Relaxed structures from a DFT study of one Ag atom on free-standing graphene with a four-atom hole (one C and its three neighbours) whose 6 rim atoms each carry one H

They can include metastable forms and reference structures, such as a clean host or a free molecule. Learned potentials proposed many of the starting structures, and made any amorphous part.

A slab (C68H6), relaxed in r2SCAN+rVV10:
74
Lattice="14.7285 0 0 -7.3642 12.7552 0 0 0 14" pbc="T T F"
H 0.535 1.7 5.624
H -5.719 12.284 6.035
C 1.371 2.208 6.077
C 2.547 0.049 6.329
C 2.537 1.457 6.321
C 1.256 3.555 6.461
C 3.72 2.153 6.673
C 0.004 4.247 6.651
C 2.468 4.268 6.706
C 4.917 1.428 6.844
C -1.239 3.536 6.804
C 3.697 3.562 6.755
C 12.258 4.261 6.847
C -0.003 5.661 6.785
C -3.7 12.069 6.752
H 5.783 12.317 6.824
C 4.905 0.011 6.88
C 11.026 3.56 6.94
C 4.913 4.262 6.912
C -2.467 5.676 6.857
C 2.454 5.675 6.869
C -1.235 6.38 6.869
C 1.224 6.382 6.868
C 11.034 6.385 6.93
C 12.208 0.051 7.016
C 7.353 1.423 7.039
C 12.219 1.448 6.999
C 6.136 2.134 6.958
C 8.572 2.133 7.037
C 10.999 2.152 7.001
C 13.423 2.155 6.981
C 6.134 3.549 6.96
C 8.581 3.549 7.004
C 7.357 4.255 7.005
C 9.802 4.264 6.969
C 4.905 5.671 7.005
C 7.357 5.667 7.049
C 9.808 5.675 6.969
C 3.677 6.379 7.004
C -3.697 7.801 6.995
C -1.239 7.799 6.955
C 1.222 7.797 7.004
C -2.47 8.511 6.997
C -0.009 8.508 7.004
C -2.485 9.937 7.004
C -3.717 10.649 7.004
C -1.243 10.637 7.011
C -1.241 12.055 7.014
C 7.351 0.006 7.078
C 9.793 1.425 7.063
C 6.129 6.368 7.098
C 8.583 6.373 7.051
C 3.676 7.791 7.139
C 2.448 8.503 7.139
C 9.806 8.5 7.129
C -0.01 9.927 7.053
C 1.221 10.633 7.138
C 1.214 12.052 7.149
C 9.802 0.008 7.156
H -0.413 1.586 7.171
C 8.585 7.781 7.165
C 2.46 9.926 7.22
C 3.682 12.059 7.197
C 6.128 7.771 7.253
C 4.901 8.483 7.301
C 7.359 8.456 7.336
C -4.938 9.924 7.257
C 3.687 10.628 7.352
C 4.913 9.889 7.544
C 7.37 9.83 7.685
C 8.594 10.525 7.677
C 6.136 10.464 7.927
H -6.135 11.566 7.971
H 6.158 11.444 8.376

A slab (C68H6), relaxed in r2SCAN+rVV10:
74
Lattice="14.7285 0 0 -7.3642 12.7552 0 0 0 14" pbc="T T F"
H 5.627 12.368 5.624
H -0.414 1.66 6.031
C 12.131 0.083 6.071
C 12.198 1.469 6.312
C 13.412 2.182 6.321
C 3.656 12.067 6.452
C 3.682 10.636 6.643
C 9.796 0.005 6.692
C 9.793 1.423 6.739
C 11.002 2.146 6.659
C -1.24 3.518 6.739
C 11.031 3.546 6.827
C 3.679 7.782 6.844
C 4.906 8.487 6.837
C 2.461 9.924 6.772
C 4.918 9.916 6.799
H -6.199 11.608 6.827
C 8.578 2.125 6.893
C 8.585 3.54 6.94
C 9.81 4.249 6.939
C 12.263 4.244 6.864
C 3.679 6.365 6.915
C 1.227 7.785 6.939
C 6.129 7.771 6.929
C 2.454 8.498 6.855
C 1.222 10.626 6.852
C 1.22 12.045 6.852
C 7.362 1.414 6.985
C 6.139 3.54 7.029
C -0.002 4.214 6.991
C 4.915 4.249 7.032
C 7.362 4.246 6.985
C -0.002 5.636 6.989
C -2.458 5.655 6.996
C 2.454 5.655 6.979
C 4.907 5.658 6.952
C 7.362 5.658 6.986
C 9.817 5.658 7.021
C -1.23 6.362 6.993
C 1.226 6.362 6.982
C 6.132 6.359 6.954
C 8.592 6.359 7.021
C -1.231 7.785 7.035
C -0.002 8.495 6.987
C 7.362 8.451 6.992
C -0.002 9.916 6.986
C 7.362 9.86 6.997
C 6.147 10.548 6.982
C 8.576 10.549 7.015
C -0.002 12.752 6.986
C 6.146 2.125 7.077
C 3.694 3.546 7.148
C 2.461 4.245 7.114
C 11.045 6.365 7.06
C -3.683 7.783 7.133
C 8.595 7.771 7.05
C -2.458 8.498 7.121
C 9.818 8.487 7.145
C -1.226 10.626 7.121
C -1.224 12.045 7.12
C 4.932 1.423 7.235
C 1.236 3.519 7.245
C -4.923 9.916 7.189
C -2.464 9.924 7.205
H 6.192 11.605 7.178
C 4.929 0.005 7.285
C 3.723 2.147 7.32
C -3.686 10.637 7.341
C -3.659 12.068 7.532
C 2.529 1.471 7.675
C 1.315 2.184 7.669
C 2.598 0.086 7.92
H 0.414 1.663 7.965
H -5.623 12.371 8.376

A slab (C68H6), relaxed in r2SCAN+rVV10:
74
Lattice="14.7285 0 0 -7.3642 12.7552 0 0 0 14" pbc="T T F"
H -6.163 11.439 5.624
H 6.131 11.565 6.037
C 8.588 10.462 6.078
C 7.355 9.828 6.324
C 6.13 10.524 6.332
C -4.917 9.889 6.463
C 7.366 8.456 6.676
C 9.823 8.483 6.709
C -3.691 10.628 6.652
C 4.923 0.008 6.848
H 0.409 1.588 6.822
C 6.14 7.781 6.848
C 8.597 7.771 6.759
C -2.463 9.926 6.787
C 4.934 9.924 6.754
C -3.685 12.059 6.805
C 7.374 0.006 6.932
C 4.932 1.425 6.943
C 8.596 6.369 6.916
C -3.679 7.791 6.872
C -2.452 8.503 6.871
C 4.918 8.5 6.883
C -1.225 10.634 6.87
C -1.218 12.052 6.858
C 2.516 0.052 6.981
C 2.506 1.449 6.999
C 7.372 1.423 6.971
C 6.152 2.133 6.972
C 1.302 2.156 7.016
C 3.726 2.153 7.003
C 6.144 3.549 7.008
C 4.922 4.264 7.041
C 7.368 4.255 7.009
C 4.917 5.675 7.043
C 7.368 5.667 6.965
C 9.82 5.671 7.008
C -3.681 6.38 7.007
C 6.142 6.373 6.963
C -1.225 7.797 7.006
C 3.693 7.801 7.017
C 0.005 8.508 7.006
C 2.466 8.511 7.013
C 0.007 9.927 6.956
C 2.481 9.937 7.006
C 1.239 10.638 6.999
C 3.713 10.648 7.006
C 1.238 12.055 6.996
C 9.819 0.011 7.13
C 8.589 2.134 7.053
C 8.591 3.549 7.052
C 3.699 3.56 7.066
C 9.812 4.262 7.1
C -2.457 5.675 7.141
C -1.227 6.383 7.141
C 1.231 6.38 7.14
C 3.691 6.385 7.081
C 1.235 7.799 7.055
C 9.808 1.428 7.166
C 1.235 3.537 7.198
C 2.467 4.262 7.159
C -0.001 5.661 7.222
C 2.463 5.676 7.152
H -5.788 12.319 7.17
C 11.006 2.153 7.336
C 11.028 3.561 7.255
C 12.257 4.268 7.303
C 3.697 12.069 7.257
C -0.007 4.247 7.354
C -1.259 3.554 7.545
C 12.179 0.048 7.678
C 12.19 1.456 7.686
C 13.356 2.207 7.927
H 5.717 12.283 7.97
H -0.535 1.698 8.376

A slab (C68H6), relaxed in r2SCAN+rVV10:
74
Lattice="14.7285 0 0 -7.3642 12.7552 0 0 0 14" pbc="T T F"
H 6.16 11.444 5.623
H -6.135 11.567 6.036
C 6.137 10.464 6.073
C 7.37 9.83 6.317
C 8.595 10.525 6.327
C 4.913 9.889 6.454
C 3.687 10.628 6.645
C 6.127 7.771 6.745
C 4.901 8.483 6.696
C 7.359 8.456 6.665
C -4.938 9.924 6.748
C 9.802 0.007 6.839
H -0.413 1.585 6.829
C 8.585 7.782 6.835
C 2.46 9.926 6.777
C 1.214 12.052 6.848
C 3.681 12.059 6.8
C 7.351 0.006 6.92
C 9.793 1.425 6.932
C 7.357 5.667 6.947
C 6.129 6.368 6.899
C 8.583 6.373 6.947
C 3.676 7.791 6.859
C 2.448 8.503 6.859
C 9.806 8.5 6.874
C -0.01 9.927 6.947
C 1.221 10.633 6.86
C 12.208 0.051 6.981
C 7.352 1.423 6.957
C 12.219 1.448 6.997
C 6.136 2.134 7.038
C 8.572 2.133 6.957
C 10.999 2.152 6.994
C 13.423 2.155 7.017
C 6.134 3.549 7.035
C 8.581 3.548 6.991
C 7.357 4.255 6.991
C 9.802 4.264 7.027
C 4.905 5.671 6.991
C 9.808 5.675 7.029
C 3.677 6.379 6.992
C -3.697 7.801 7.007
C -1.239 7.799 7.046
C 1.222 7.797 6.995
C -2.47 8.511 7.005
C -0.009 8.508 6.996
C -2.485 9.937 6.999
C -3.717 10.649 7
C -1.242 10.637 6.99
C -1.241 12.055 6.986
C 4.905 0.011 7.121
C 11.026 3.56 7.055
C 4.913 4.262 7.084
C -2.467 5.676 7.141
C 2.454 5.675 7.128
C -1.235 6.38 7.131
C 1.224 6.382 7.13
C 11.034 6.385 7.069
C 4.917 1.428 7.155
C -1.239 3.536 7.194
C 3.697 3.562 7.242
C 12.258 4.261 7.15
C -0.003 5.66 7.213
H 5.782 12.318 7.174
C 3.72 2.153 7.326
C 0.003 4.247 7.347
C 2.468 4.268 7.292
C -3.7 12.069 7.252
C 1.256 3.555 7.538
C 2.547 0.049 7.674
C 2.537 1.458 7.68
C 1.371 2.209 7.923
H -5.718 12.285 7.97
H 0.536 1.7 8.377

A slab (AgC68H6, net moment 1 μB), relaxed in r2SCAN+rVV10:
75
Lattice="14.7285 0 0 -7.3642 12.7552 0 0 0 14" pbc="T T F"
H -6.33 11.231 5.818
H -5.522 12.599 5.775
H 0.461 1.743 6.353
H 6.082 11.486 6.421
C 2.559 0.132 6.52
C 8.522 10.48 6.575
C 1.342 2.252 6.719
C 2.536 1.536 6.791
C -4.921 9.887 6.786
C 6.083 10.47 6.79
C -3.688 10.631 6.775
C -3.655 12.073 6.756
C 7.3 9.796 6.861
C -2.465 9.926 7.024
C 4.919 0.01 7.076
C 9.814 8.494 7.107
C 4.925 1.429 7.229
C 3.722 2.174 7.183
C 1.245 3.566 7.176
C -3.688 7.794 7.212
C 7.342 8.449 7.246
C -2.461 8.509 7.167
C 4.897 9.894 7.242
C -1.235 10.631 7.166
C -1.228 12.051 7.203
C -1.235 7.799 7.303
C 8.588 7.778 7.273
C -0.008 8.507 7.338
C -0.009 9.924 7.312
C 7.358 0.004 7.361
C 7.36 1.418 7.438
C 6.138 2.128 7.411
C 3.694 3.568 7.386
C -0.002 4.245 7.4
C 2.465 4.269 7.387
C -2.461 5.67 7.414
C -0.006 5.66 7.417
C 9.816 5.672 7.446
C -1.235 6.38 7.392
C 1.222 6.381 7.44
C 8.59 6.377 7.439
C 11.039 6.381 7.361
C 1.221 7.797 7.424
C 6.121 7.773 7.44
C 4.898 8.485 7.443
C 1.218 10.633 7.418
C 1.222 12.051 7.434
C 8.579 2.13 7.532
C 6.136 3.546 7.512
C 8.586 3.546 7.547
C 4.915 4.261 7.525
C 7.36 4.254 7.549
C 9.809 4.26 7.531
C 12.264 4.258 7.532
C 2.45 5.677 7.507
C 7.361 5.668 7.533
C 3.67 7.792 7.537
C 2.447 8.504 7.466
C 2.456 9.929 7.459
C 3.683 10.633 7.458
C 9.806 0.004 7.559
C 9.802 1.423 7.593
C -1.234 3.534 7.608
C 11.033 3.554 7.581
C 4.905 5.67 7.585
C 3.675 6.379 7.575
C 6.131 6.367 7.553
C 11.012 2.145 7.665
C 3.683 12.056 7.653
C 12.228 1.445 7.885
C 13.428 2.171 7.926
C 12.194 0.044 7.962
H -0.394 1.63 8.175
Ag -6.205 12.119 8.192
H 5.75 12.288 8.225

A slab (AgC68H6, net moment 1 μB), relaxed in r2SCAN+rVV10:
75
Lattice="14.7285 0 0 -7.3642 12.7552 0 0 0 14" pbc="T T F"
H -6.158 11.531 4.979
H 6.139 11.593 5.241
C 8.591 10.509 5.323
C 7.359 9.852 5.492
C 6.133 10.542 5.498
C -4.917 9.902 5.652
C 8.597 7.774 5.83
C 7.366 8.461 5.767
C 9.824 8.485 5.817
C -3.686 10.629 5.84
C 7.375 -0.001 5.943
C 8.594 6.366 5.938
C 6.137 7.78 5.906
C -2.459 9.921 5.909
C 4.931 9.925 5.867
C -1.214 12.043 5.924
C 4.929 0.001 5.979
C 7.372 1.418 5.954
C 6.154 2.13 5.989
C 8.585 2.131 6.017
C 6.143 3.543 6.025
C 8.589 3.545 6.02
C 7.365 4.251 5.992
C 7.366 5.665 5.97
C 9.82 5.666 6.026
C 6.137 6.369 5.992
C -3.677 7.787 5.958
C -2.45 8.495 5.972
C 4.915 8.497 5.961
C 0.009 9.919 6.032
C -1.221 10.627 5.958
C 1.235 12.048 6.016
C -3.67 12.051 6.04
C 9.812 0.009 6.149
C 4.939 1.418 6.053
C 4.917 4.255 6.122
C 9.812 4.258 6.091
C 4.914 5.671 6.1
C -3.678 6.372 6.064
C -1.222 7.786 6.106
C 3.692 7.795 6.094
C 0.007 8.499 6.104
C 2.464 8.504 6.102
C 2.478 9.93 6.083
C 1.236 10.63 6.056
C 3.706 10.643 6.098
C 9.799 1.424 6.157
C 3.743 2.138 6.239
C -2.457 5.666 6.226
C 3.689 6.379 6.163
C 1.233 7.792 6.163
C 3.705 3.552 6.263
C 11.024 3.558 6.282
C 2.462 5.671 6.29
C -1.224 6.372 6.254
C 1.229 6.372 6.289
C 3.681 12.066 6.337
C 2.56 0.035 6.396
C 10.986 2.15 6.369
C 2.467 4.259 6.393
C 12.254 4.259 6.393
C 0.002 5.652 6.392
C 2.565 1.416 6.477
H 0.486 1.544 6.571
C 1.251 3.551 6.617
C 0 4.238 6.616
C -1.278 3.548 6.737
H -5.709 12.279 6.689
C 12.135 0.052 6.805
C 12.136 1.458 6.799
C 1.362 2.123 6.814
C 13.284 2.208 7.118
H 5.659 12.295 7.153
H -0.69 1.678 7.664
Ag 1.349 2.032 9.021

A slab (AgC68H6, net moment 1 μB), relaxed in r2SCAN+rVV10:
75
Lattice="14.7285 0 0 -7.3642 12.7552 0 0 0 14" pbc="T T F"
H -6.332 11.237 5.793
H -5.541 12.617 5.81
H 0.443 1.748 6.4
H 6.064 11.486 6.374
C 8.508 10.478 6.544
C 2.535 0.138 6.564
C 6.065 10.47 6.745
C 2.515 1.539 6.845
C 1.322 2.256 6.771
C 7.283 9.795 6.819
C -4.938 9.888 6.773
C -3.705 10.636 6.784
C -3.675 12.077 6.785
C -2.483 9.93 7.033
C 4.898 0.013 7.109
C 9.796 8.495 7.094
C 3.701 2.176 7.236
C 1.226 3.57 7.224
C -3.706 7.797 7.212
C 7.324 8.45 7.212
C -2.479 8.512 7.173
C 4.879 9.896 7.202
C -1.254 10.635 7.176
C -1.248 12.055 7.221
C 4.905 1.432 7.272
C -1.253 7.804 7.314
C 8.57 7.779 7.252
C -0.026 8.511 7.344
C -0.027 9.928 7.314
C 7.339 0.007 7.373
C 6.119 2.131 7.443
C 3.675 3.571 7.433
C -0.021 4.252 7.44
C 2.446 4.274 7.432
C -2.479 5.674 7.43
C -0.025 5.666 7.447
C 9.797 5.675 7.448
C -1.254 6.385 7.412
C 8.572 6.379 7.429
C 11.021 6.384 7.366
C 1.203 7.802 7.43
C 6.103 7.775 7.413
C 4.88 8.489 7.413
C 2.439 9.933 7.438
C 1.202 10.637 7.409
C 3.667 10.637 7.424
C 1.205 12.054 7.429
C 9.79 0.008 7.547
C 7.341 1.421 7.456
C 8.561 2.134 7.542
C 6.117 3.55 7.54
C 9.79 4.263 7.539
C 2.432 5.683 7.534
C 7.342 5.671 7.531
C 1.204 6.386 7.462
C 6.113 6.371 7.545
C 3.653 7.797 7.525
C 2.43 8.508 7.456
C 9.785 1.426 7.591
C -1.253 3.54 7.637
C 8.567 3.55 7.557
C 11.015 3.557 7.592
C 4.897 4.265 7.556
C 7.341 4.257 7.562
C 12.245 4.263 7.551
C 4.888 5.675 7.597
C 3.658 6.385 7.585
C 3.668 12.059 7.625
C 10.994 2.149 7.667
C 12.18 0.045 7.937
C 12.209 1.447 7.885
C 13.407 2.175 7.949
H -0.418 1.635 8.207
Ag -6.246 12.09 8.195
H 5.738 12.287 8.189

A slab (AgC68H6, net moment 1 μB), relaxed in r2SCAN+rVV10:
75
Lattice="14.7285 0 0 -7.3642 12.7552 0 0 0 14" pbc="T T F"
H -6.133 11.451 5.205
H 6.102 11.53 5.473
C 8.619 10.473 5.661
C 7.384 9.829 5.888
C 6.141 10.521 5.871
C -4.885 9.901 6.046
C -3.658 10.641 6.237
C -4.872 8.493 6.291
C 7.4 8.463 6.268
C 4.964 9.924 6.341
C -3.645 7.801 6.447
C 8.635 7.78 6.354
C -2.416 8.513 6.436
C -2.43 9.937 6.361
C -1.191 10.642 6.45
C -3.649 12.07 6.408
C 4.963 0.018 6.468
H 0.446 1.593 6.479
C 8.637 6.375 6.526
C 6.177 7.788 6.452
C 4.955 8.509 6.49
C 0.036 9.933 6.521
C -1.18 12.063 6.466
C 7.414 0.013 6.564
C 2.558 0.067 6.588
C 4.974 1.434 6.582
C 7.416 1.426 6.637
C 2.545 1.463 6.634
C 6.197 2.138 6.627
C 3.767 2.165 6.644
C 7.409 5.673 6.588
C 9.86 5.678 6.617
C -3.644 6.392 6.595
C 6.181 6.38 6.581
C -1.192 7.809 6.565
C 1.271 7.811 6.616
C 3.727 7.81 6.617
C 0.039 8.519 6.56
C 2.5 8.524 6.578
C 2.507 9.951 6.563
C 1.273 10.644 6.572
C 3.745 10.677 6.621
C 1.278 12.058 6.621
C 8.643 2.132 6.744
C 1.339 2.166 6.66
C 3.738 3.571 6.708
C 6.187 3.557 6.66
C 8.638 3.554 6.71
C 4.966 4.273 6.684
C 7.413 4.261 6.653
C 9.856 4.266 6.734
C -2.419 5.691 6.732
C 4.958 5.685 6.671
C -1.193 6.394 6.714
C 1.269 6.392 6.721
C 3.728 6.397 6.692
H -5.758 12.339 6.745
C 1.272 3.547 6.831
C 2.504 4.272 6.788
C 0.034 5.674 6.805
C 2.499 5.688 6.758
C 2.499 12.75 6.841
C 9.852 1.429 6.896
C 11.076 3.566 6.897
C -2.43 4.286 6.931
C 11.063 2.157 7.035
C 0.026 4.264 6.966
C 3.721 12.043 6.985
C -1.223 3.589 7.18
C 12.248 1.487 7.434
C 13.392 2.236 7.588
C 12.175 0.027 7.741
Ag 6.735 11.813 7.872
H -0.483 1.739 8.024
H 4.503 12.68 8.795

A slab (AgC68H6, net moment 1 μB), relaxed in r2SCAN+rVV10:
75
Lattice="14.7285 0 0 -7.3642 12.7552 0 0 0 14" pbc="T T F"
H 5.872 10.318 5.198
H -6.1 11.475 5.986
Ag 6.235 12.685 6.124
C 6.111 10.533 6.252
C 8.632 10.485 6.416
C 7.412 9.867 6.561
C -4.869 9.904 6.822
C 7.399 8.503 6.955
C 4.925 9.957 7.006
C -3.659 10.647 7.037
C 6.163 7.819 7.092
C 8.625 7.81 7.094
C -4.868 8.509 7.064
C 4.926 8.545 7.147
C 4.951 0.034 7.211
C 6.167 6.42 7.244
C -2.434 9.949 7.192
C -3.656 12.084 7.175
C -1.189 12.076 7.235
C 7.403 0.03 7.296
C 4.962 1.453 7.291
C 7.402 1.452 7.317
H 0.445 1.597 7.275
C 6.183 2.165 7.308
C 6.174 3.58 7.33
C 7.396 4.29 7.334
C 7.396 5.705 7.277
C 8.622 6.404 7.254
C -3.645 7.815 7.261
C -2.424 8.526 7.28
C -1.195 10.659 7.273
C 2.546 0.077 7.355
C 2.541 1.473 7.378
C 1.339 2.181 7.426
C 3.758 2.181 7.36
C 8.615 2.164 7.404
C 3.728 3.591 7.417
C 8.617 3.581 7.398
C 4.95 4.299 7.366
C 4.943 5.71 7.353
C 9.847 5.701 7.371
C -3.651 6.404 7.396
C 3.718 6.415 7.426
C -1.198 7.819 7.427
C 3.717 7.834 7.367
C 0.032 8.53 7.431
C 2.489 8.536 7.416
C 0.035 9.951 7.374
C 2.506 9.952 7.425
C 1.267 10.659 7.41
C 3.754 10.661 7.369
C 1.263 12.079 7.37
C 9.846 0.037 7.497
C 9.833 1.456 7.533
C 2.497 4.29 7.531
C 9.839 4.293 7.46
C -2.431 5.699 7.544
C 2.492 5.703 7.527
C 1.256 6.403 7.543
C 1.256 7.821 7.469
H -5.761 12.345 7.544
C 1.265 3.561 7.596
C 11.054 3.589 7.634
C 0.027 5.683 7.634
C -1.2 6.406 7.556
C 3.711 12.093 7.649
C 11.028 2.178 7.72
C -2.446 4.291 7.701
C 0.022 4.268 7.763
C -1.233 3.575 7.951
C 12.178 0.058 8.123
C 12.202 1.481 8.106
C 13.376 2.229 8.338
H 5.667 12.274 8.523
H -0.522 1.72 8.802

A slab (C68H6), relaxed in r2SCAN+rVV10:
74
Lattice="14.7285 0 0 -7.3642 12.7552 0 0 0 14" pbc="T T F"
H -5.638 12.366 5.625
H 0.406 1.659 6.033
C 2.589 0.083 6.067
C 2.524 1.469 6.303
C 1.309 2.182 6.317
C -3.663 12.068 6.445
C 3.721 2.148 6.641
C -3.688 10.638 6.639
C 4.927 0.006 6.676
C 4.93 1.424 6.718
C 1.234 3.519 6.732
C 3.693 3.548 6.808
C -3.684 7.784 6.833
C -2.459 8.499 6.848
C 9.817 8.488 6.829
C -4.923 9.917 6.797
C -2.466 9.925 6.766
C -1.227 10.627 6.843
H 6.196 11.609 6.835
C -1.225 12.046 6.837
C 6.145 2.127 6.864
C 6.138 3.541 6.91
C 2.46 4.246 6.851
C 4.914 4.25 6.914
C 9.816 5.659 6.929
C 8.591 6.361 6.931
C 11.044 6.367 6.898
C -1.231 7.786 6.932
C 8.594 7.772 6.917
C 7.362 1.415 6.957
C 8.578 2.127 7.048
C 8.584 3.541 6.998
C -0.003 4.216 6.985
C 7.361 4.247 6.953
C 9.809 4.25 7.005
C -0.003 5.638 6.982
C -2.459 5.656 6.966
C 2.453 5.656 6.984
C 4.906 5.659 6.999
C 7.361 5.66 6.959
C -1.231 6.364 6.974
C 1.225 6.364 6.986
C 3.678 6.367 7.045
C 6.131 6.361 7
C 1.226 7.786 7.029
C 6.128 7.772 7.039
C -0.003 8.497 6.981
C 7.361 8.452 6.985
C -0.003 9.918 6.979
C 7.362 9.861 6.999
C 8.577 10.55 6.986
C 6.148 10.551 7.02
C -0.003 12.754 6.965
C 11.029 3.547 7.127
C 12.262 4.246 7.099
C 3.678 7.784 7.124
C 2.453 8.499 7.115
C 4.905 8.488 7.137
C 1.221 10.627 7.112
C 1.219 12.046 7.105
C 9.792 1.424 7.213
C -1.242 3.521 7.236
C 2.459 9.926 7.199
C 4.918 9.917 7.188
H -6.196 11.606 7.183
C 9.794 0.007 7.269
C 10.999 2.149 7.3
C 3.68 10.638 7.337
C 3.652 12.07 7.524
C 12.191 1.474 7.665
C 13.406 2.187 7.663
C 12.122 0.089 7.914
H -0.423 1.667 7.965
H 5.613 12.377 8.375
